Relaxed point defects in CuZn19Ge19SnN40 (P1)

Each is one defect in a periodic cell, named by the atoms that it adds and removes. Nearby atoms may have rearranged, and its site needn't be the most stable one. Unless it was free, the lattice is the bulk crystal's, which may come from another functional.

One N vacancy (Cu2Ge38N79Sn2Zn38, net moment 1 μB), relaxed in r2SCAN:
159
Lattice="-7.0554 -9.8113 -0.0185 4.9002 1.9647 -11.0394 19.6277 -5.8924 -22.0784" pbc="T T T"
Zn 21.837 -6.894 -31.929
Ge 17.691 -10.433 -30.978
N 18.878 -8.997 -30.814
Zn 22.396 -4.252 -30.268
N 17.588 -11.373 -29.383
Zn 18.225 -7.707 -29.351
N 19.527 -6.126 -29.231
Ge 15.914 -11.41 -28.583
N 15.37 -9.676 -28.155
Zn 18.761 -5.054 -27.684
N 18.211 -8.678 -27.545
N 19.928 -3.38 -27.506
Zn 14.706 -13.982 -27.149
N 16.021 -12.42 -27.02
Ge 16.443 -8.763 -26.941
N 15.788 -7.041 -26.745
Ge 19.43 -7.884 -26.377
Ge 12.223 -12.246 -26.065
N 18.897 -6.144 -25.956
N 13.3 -10.745 -25.814
Zn 15.241 -11.336 -25.493
N 16.403 -9.656 -25.307
Zn 16.951 -6.155 -25.312
N 16.162 -4.314 -25.039
Ge 19.969 -5.242 -24.724
N 12.254 -13.328 -24.543
Ge 12.8 -9.591 -24.434
N 14.002 -8.188 -24.208
N 15.342 -12.443 -23.775
Ge 15.763 -8.71 -23.846
Zn 17.464 -3.543 -23.676
N 16.839 -7.215 -23.564
N 9.659 -11.517 -23.274
Zn 13.435 -12.451 -23.115
N 12.786 -10.567 -22.86
Zn 13.333 -6.924 -22.735
N 14.64 -5.348 -22.618
Ge 15 -1.723 -22.553
N 15.813 -9.789 -22.324
Ge 16.305 -6.056 -22.194
Sn 10.959 -10.654 -21.985
N 17.535 -4.671 -21.992
Ge 12.236 -14.988 -21.64
N 10.408 -8.748 -21.519
N 13.321 -13.494 -21.352
Zn 13.989 -9.755 -21.442
Zn 13.885 -4.272 -21.071
Zn 8.481 -8.851 -20.886
N 13.299 -7.885 -20.921
N 15.001 -2.576 -20.898
N 16.18 -7.01 -20.589
Cu 9.789 -13.233 -20.492
N 11.075 -11.756 -20.252
Ge 11.53 -7.933 -20.302
N 10.898 -6.211 -20.091
Ge 11.334 -2.599 -19.972
Ge 14.523 -7.082 -19.764
N 12.535 -1.157 -19.77
Ge 7.282 -11.462 -19.459
Zn 9.048 -6.177 -19.253
N 14 -5.341 -19.332
N 8.361 -9.96 -19.167
Zn 10.302 -10.554 -18.823
N 9.79 -14.166 -18.698
N 11.488 -8.879 -18.686
Zn 12.064 -5.351 -18.672
Zn 4.884 -9.669 -18.322
N 11.29 -3.502 -18.347
N 6.186 -8.092 -18.205
Ge 15.069 -4.437 -18.099
N 7.353 -12.527 -17.926
Ge 7.847 -8.803 -17.786
N 9.075 -7.411 -17.585
Ge 9.617 -3.564 -17.543
Ge 10.838 -7.926 -17.227
N 9.09 -1.816 -17.12
Zn 12.594 -2.688 -17.012
N 11.92 -6.432 -16.949
Zn 5.436 -7.006 -16.663
Zn 8.518 -11.63 -16.5
N 4.868 -10.635 -16.513
N 6.601 -5.325 -16.496
N 7.746 -9.777 -16.193
Zn 8.42 -6.135 -16.116
N 9.73 -4.562 -15.976
Ge 10.16 -0.904 -15.887
N 2.438 -9.001 -15.706
Ge 11.388 -5.288 -15.571
Ge 6.094 -9.841 -15.352
N 12.614 -3.897 -15.368
Ge 5.941 -4.394 -15.027
N 5.555 -8.103 -14.931
Zn 9.059 -8.978 -14.834
N 7.007 -2.888 -14.744
Zn 8.945 -3.48 -14.447
Zn 3.608 -8.106 -14.277
N 8.391 -7.117 -14.322
N 10.106 -1.795 -14.257
Zn 4.878 -12.418 -13.953
N 2.821 -6.27 -14.004
N 6.212 -10.854 -13.777
Ge 6.631 -7.195 -13.707
N 5.968 -5.478 -13.508
Ge 6.483 -1.756 -13.344
Ge 9.611 -6.323 -13.16
N 7.697 -0.349 -13.138
Ge 2.411 -10.655 -12.807
N 9.047 -4.596 -12.743
Zn 4.124 -5.493 -12.639
N 3.48 -9.151 -12.528
Zn 5.425 -9.725 -12.26
N 3.399 -3.646 -12.214
N 6.612 -8.079 -12.063
Zn 7.14 -4.595 -12.083
N 6.449 -2.739 -11.771
Zn -0.004 -8.873 -11.691
N 1.3 -7.297 -11.577
Ge 1.69 -3.68 -11.517
N 2.463 -11.747 -11.293
Ge 2.971 -7.976 -11.14
N 4.199 -6.592 -10.934
Sn 4.667 -2.96 -10.753
Ge 5.936 -7.138 -10.606
N 4.146 -0.972 -10.452
Zn 7.681 -1.907 -10.396
N 7.031 -5.652 -10.323
Zn 0.582 -6.202 -10.032
N -0.042 -9.844 -9.882
N 1.753 -4.52 -9.844
N 2.838 -8.963 -9.555
Cu 3.749 -5.03 -9.382
Ge 5.244 -0.099 -9.256
N -2.448 -8.185 -9.057
Ge 1.183 -9.034 -8.731
Ge 1.032 -3.603 -8.405
N 0.664 -7.293 -8.304
N 2.079 -2.082 -8.11
N 3.522 -6.262 -7.707
Zn 3.954 -2.652 -7.709
Zn -1.267 -7.314 -7.636
N 5.191 -1.047 -7.633
Ge 1.756 -6.38 -7.098
N 1.081 -4.666 -6.872
Ge 1.554 -0.939 -6.719
N 2.792 0.441 -6.52
Ge -2.5 -9.885 -6.184
Zn -0.74 -4.656 -5.976
N -1.413 -8.401 -5.915
Zn 2.222 -3.78 -5.427
N 1.459 -1.922 -5.136
Ge -1.948 -7.248 -4.537
N -0.722 -5.858 -4.333
Zn 2.763 -1.133 -3.764
N -4.952 -9.076 -3.277
Zn -1.39 -4.566 -2.881
N -0.079 -2.999 -2.727
Ge -3.727 -8.279 -2.119
Zn -0.844 -1.923 -1.183
N 0.318 -0.237 -1.001
